Relaxed surfaces of ZrGe (Pnma)

Miller indices refer to the conventional cell with roughly a = 7.1 Å, b = 3.9 Å, c = 5.4 Å. A slab's termination, or an adsorbate's site, needn't be the most stable one. Unless it was free, the lattice is the bulk crystal's, which may come from another functional.

A (101) slab with OH added as an adsorbate (Ge16HOZr16), relaxed in RPBE with the first 16 atoms held:
34
Lattice="7.9352 0 0 0 8.9999 0 0 0 23.2917" pbc="T T F"
Zr 0.992 6.396 6.587
Zr 4.959 6.396 6.587
Ge 2.976 4.597 6.791
Ge 6.943 4.597 6.791
Ge 0.992 8.924 7.482
Ge 4.959 8.924 7.482
Zr 0.992 2.84 7.592
Zr 4.959 2.84 7.592
Ge 2.976 1.206 8.674
Ge 6.943 1.206 8.674
Zr 2.976 7.17 8.973
Zr 6.943 7.17 8.973
Ge 0.992 5.216 9.162
Ge 4.959 5.216 9.162
Zr 2.976 3.566 10.206
Zr 6.943 3.566 10.206
Zr 0.992 0.683 10.584
Zr 4.959 0.688 10.607
Ge 2.99 8.021 11.643
Ge 6.929 8.021 11.643
Zr 0.992 6.062 11.78
Zr 4.959 6.078 11.82
Ge 0.992 3.038 12.123
Ge 4.959 3.086 12.105
Zr 3.08 1.438 13.206
Zr 6.839 1.438 13.206
Ge 2.97 4.35 13.307
Ge 6.949 4.35 13.306
Ge 0.992 8.739 13.493
Ge 4.96 8.5 14.101
Zr 2.69 6.845 14.329
Zr 7.229 6.845 14.329
O 0.992 6.452 15.743
H 0.992 5.565 16.141

A (101) slab with OH added as an adsorbate (Ge16HOZr16), relaxed in RPBE with the first 16 atoms held:
34
Lattice="7.9352 0 0 0 8.9999 0 0 0 23.2917" pbc="T T F"
Zr 0.992 6.396 6.587
Zr 4.959 6.396 6.587
Ge 2.976 4.597 6.791
Ge 6.943 4.597 6.791
Ge 0.992 8.924 7.482
Ge 4.959 8.924 7.482
Zr 0.992 2.84 7.592
Zr 4.959 2.84 7.592
Ge 2.976 1.206 8.674
Ge 6.943 1.206 8.674
Zr 2.976 7.17 8.973
Zr 6.943 7.17 8.973
Ge 0.992 5.216 9.162
Ge 4.959 5.216 9.162
Zr 2.976 3.566 10.206
Zr 6.943 3.566 10.206
Zr 0.998 0.679 10.613
Zr 4.954 0.679 10.613
Ge 6.944 8.008 11.599
Ge 2.976 8.022 11.654
Zr 0.994 6.071 11.808
Zr 4.959 6.071 11.808
Ge 0.989 3.074 12.112
Ge 4.963 3.074 12.112
Zr 6.943 1.431 13.164
Zr 2.977 1.475 13.2
Ge 6.944 4.32 13.336
Ge 2.976 4.364 13.303
Ge 1.014 8.645 13.83
Ge 4.937 8.644 13.834
Zr 6.944 6.866 14.161
Zr 2.975 6.838 14.464
O 2.974 6.423 16.381
H 2.969 5.88 17.178
